Relaxed structures: I4/mmm Rb2HgO2(001) on P-43n Ag3PO4(100)

4 cells of Rb2HgO2(001) on 2 of Ag3PO4(100), with [100] along [011]; the film is strained by +3.5% and +3.5% in the plane and −1.5% along its normal. The learned potential PET-MAD placed the film on the substrate, for up to three pairs of terminations. DFT then relaxed up to 6 Å on each side of the interface, with the rest of the substrate held and the rest of the film rigid, and the same atoms of each slab alone.

The interface (48 Ag, 12 Hg, 88 O, 16 P and 24 Rb atoms), relaxed in r2SCAN+rVV10:
188
Lattice="5.9819 5.9819 0 -5.9819 5.9819 0 0 0 57.6" pbc="T T F"
Ag 2.973 5.968 6.831
O 2.196 4.005 6.931
O 3.768 7.925 6.93
O -1.957 8.131 6.983
O 1.956 9.794 6.999
P 2.922 8.937 7.797
P -2.924 8.977 7.788
Ag -0.109 1.555 7.882
Ag 0.108 4.348 7.883
Ag 0.008 7.542 7.916
Ag -0.008 10.333 7.921
O 2.02 2.115 8.566
O -2.009 3.834 8.565
O 2.102 8.078 8.833
O -2.098 9.849 8.813
Ag -2.992 5.967 9.27
Ag 2.988 5.973 9.65
O -5.035 5.12 10.036
O 0.894 5.075 10.03
O -0.945 6.817 10.025
O 5.089 6.862 10.024
Ag -1.587 3.006 10.814
Ag 1.495 2.955 10.815
P -0.037 5.946 10.92
P -5.951 5.995 10.921
Ag -1.566 8.964 10.904
Ag 1.465 8.961 10.918
O 0.899 0.947 11.805
O -0.907 5.017 11.805
O 0.841 6.855 11.818
O -0.846 11.071 11.82
Ag -2.991 5.982 12.418
Ag 2.991 5.982 12.418
O -2.097 2.097 13.02
O -3.885 3.885 13.02
O 2.097 3.885 13.02
O -2.097 8.079 13.02
Ag 0 1.496 13.913
P -2.991 2.991 13.913
P 2.991 2.991 13.913
Ag 0 4.486 13.913
Ag 0 7.477 13.913
Ag 0 10.468 13.913
O 2.097 2.097 14.807
O -2.097 3.885 14.807
O 3.885 3.885 14.807
O 2.097 8.079 14.807
Ag -2.991 5.982 15.409
Ag 2.991 5.982 15.409
O -0.893 0.893 16.011
O -5.088 5.088 16.011
O 0.894 5.088 16.011
O -0.894 6.875 16.011
P 0 0 16.904
Ag -1.496 2.991 16.904
Ag 1.496 2.991 16.904
P 0 5.982 16.904
Ag -1.496 8.973 16.904
Ag 1.496 8.973 16.904
O 0.893 0.893 17.798
O -0.894 5.088 17.798
O 5.088 5.088 17.798
O 0.894 6.875 17.798
Ag -2.991 5.982 18.4
Ag 2.991 5.982 18.4
O -2.097 2.097 19.002
O -3.885 3.885 19.002
O 2.097 3.885 19.002
O -2.097 8.079 19.002
Ag 0 1.496 19.895
P -2.991 2.991 19.895
P 2.991 2.991 19.895
Ag 0 4.486 19.895
Ag 0 7.477 19.895
Ag 0 10.468 19.895
O 2.097 2.097 20.789
O -2.097 3.885 20.789
O 3.885 3.885 20.789
O 2.097 8.079 20.789
Ag -2.991 5.982 21.391
Ag 2.991 5.982 21.391
O -0.893 0.893 21.993
O -5.088 5.088 21.993
O 0.894 5.088 21.993
O -0.894 6.875 21.993
P 0 0 22.886
Ag -1.496 2.991 22.886
Ag 1.496 2.991 22.886
P 0 5.982 22.886
Ag -1.496 8.973 22.886
Ag 1.496 8.973 22.886
O 0.893 0.893 23.78
O -0.894 5.088 23.78
O 5.088 5.088 23.78
O 0.894 6.875 23.78
Ag -2.991 5.982 24.382
Ag 2.991 5.982 24.382
O 1.982 3.941 25.043
O 3.797 8.089 24.976
O -2.142 8.193 24.977
O 1.957 9.81 25.055
Ag 0.044 7.226 25.828
Ag -0.177 1.552 25.852
P -3.016 3.018 25.913
P 2.875 2.988 25.893
Ag -0.155 10.092 25.87
Ag -0.025 4.379 26.003
O 1.992 2.02 26.693
O -2.108 3.963 26.705
O 3.699 3.879 26.885
O 2.173 8.098 26.916
Ag -3.397 5.809 27.388
O -5.81 5.89 27.392
Ag 2.865 5.97 27.373
O -1.138 6.52 27.53
Ag 0.836 3.071 28.549
O 0.83 5.22 28.488
Ag 1.312 9.33 28.47
Ag -1.481 8.828 28.716
P -0.456 6.016 28.834
P 5.838 6.097 28.892
O 4.411 6.627 29.12
O 0.894 1.094 29.504
O -1.442 5.069 29.572
O 0.02 10.688 29.598
O -0.131 7.247 29.701
Ag -1.671 2.793 29.971
Ag -3.504 5.303 30.381
Rb 1.32 8.379 31.843
Rb 1.652 2.602 31.884
Rb 4.514 5.52 31.914
O -1.46 2.696 32.206
Rb -1.024 5.726 32.246
O -4.477 5.561 32.301
O 1.718 5.542 32.508
O -1.502 8.585 32.48
Hg -1.406 2.604 34.184
Hg -4.25 5.502 34.261
Hg -1.39 8.596 34.428
Hg 1.767 5.524 34.456
O -1.287 2.536 36.149
O -4.188 5.516 36.223
O 1.765 5.519 36.417
O -1.263 8.556 36.388
Rb 1.724 2.549 36.645
Rb -1.267 5.54 36.645
Rb 4.715 5.54 36.645
Rb 1.724 8.531 36.645
Rb -1.268 2.55 39.019
Rb -4.259 5.54 39.019
Rb 1.723 5.54 39.019
Rb -1.268 8.531 39.019
O 1.725 2.548 39.361
O -1.266 5.539 39.361
O 4.716 5.539 39.361
O 1.725 8.53 39.361
Hg 1.723 2.547 41.345
Hg -1.268 5.538 41.345
Hg 4.714 5.538 41.345
Hg 1.723 8.529 41.345
O 1.723 2.546 43.328
O -1.268 5.537 43.328
O 4.714 5.537 43.328
O 1.723 8.528 43.328
Rb -1.267 2.549 43.671
Rb -4.258 5.54 43.671
Rb 1.724 5.54 43.671
Rb -1.267 8.531 43.671
Rb 1.723 2.55 46.045
Rb -1.268 5.54 46.045
Rb 4.714 5.54 46.045
Rb 1.723 8.531 46.045
O -1.266 2.548 46.387
O -4.257 5.539 46.387
O 1.725 5.539 46.387
O -1.266 8.53 46.387
Hg -1.265 2.553 48.354
Hg -4.256 5.544 48.354
Hg 1.726 5.544 48.354
Hg -1.265 8.534 48.354
O -1.261 2.557 50.324
O -4.252 5.548 50.324
O 1.73 5.548 50.324
O -1.261 8.539 50.324
Rb 1.726 2.555 50.736
Rb -1.265 5.546 50.736
Rb 4.717 5.546 50.736
Rb 1.726 8.537 50.736

The strained slab of I4/mmm Rb2HgO2(001) alone (12 Hg, 24 O and 24 Rb atoms), relaxed in r2SCAN+rVV10:
60
Lattice="5.9819 5.9819 0 -5.9819 5.9819 0 0 0 32" pbc="T T F"
Rb 1.737 2.564 6.672
Rb -1.254 5.553 6.673
Rb 4.729 5.553 6.672
Rb 1.738 8.546 6.672
O -1.249 2.569 7.024
O -4.241 5.559 7.024
O 1.741 5.559 7.024
O -1.249 8.551 7.023
Hg -1.257 2.558 8.989
Hg -4.248 5.548 8.989
Hg 1.734 5.548 8.989
Hg -1.256 8.54 8.989
O -1.264 2.547 10.955
O -4.255 5.538 10.956
O 1.728 5.538 10.956
O -1.264 8.529 10.955
Rb 1.73 2.549 11.305
Rb -1.261 5.54 11.305
Rb 4.721 5.54 11.305
Rb 1.73 8.531 11.305
Rb -1.262 2.549 13.679
Rb -4.253 5.54 13.679
Rb 1.729 5.54 13.679
Rb -1.262 8.531 13.679
O 1.731 2.548 14.022
O -1.26 5.539 14.022
O 4.722 5.539 14.022
O 1.731 8.53 14.022
Hg 1.729 2.547 16.005
Hg -1.262 5.538 16.005
Hg 4.72 5.538 16.005
Hg 1.729 8.529 16.005
O 1.729 2.546 17.988
O -1.262 5.537 17.988
O 4.72 5.537 17.988
O 1.729 8.528 17.988
Rb -1.261 2.549 18.331
Rb -4.252 5.54 18.331
Rb 1.73 5.54 18.331
Rb -1.261 8.531 18.331
Rb 1.729 2.549 20.705
Rb -1.262 5.54 20.705
Rb 4.72 5.54 20.705
Rb 1.729 8.531 20.705
O -1.26 2.548 21.048
O -4.251 5.539 21.048
O 1.731 5.539 21.048
O -1.26 8.53 21.048
Hg -1.259 2.553 23.014
Hg -4.25 5.543 23.014
Hg 1.732 5.543 23.014
Hg -1.259 8.534 23.014
O -1.255 2.557 24.984
O -4.246 5.548 24.984
O 1.736 5.548 24.984
O -1.255 8.539 24.984
Rb 1.732 2.555 25.396
Rb -1.259 5.546 25.396
Rb 4.723 5.546 25.396
Rb 1.732 8.537 25.396
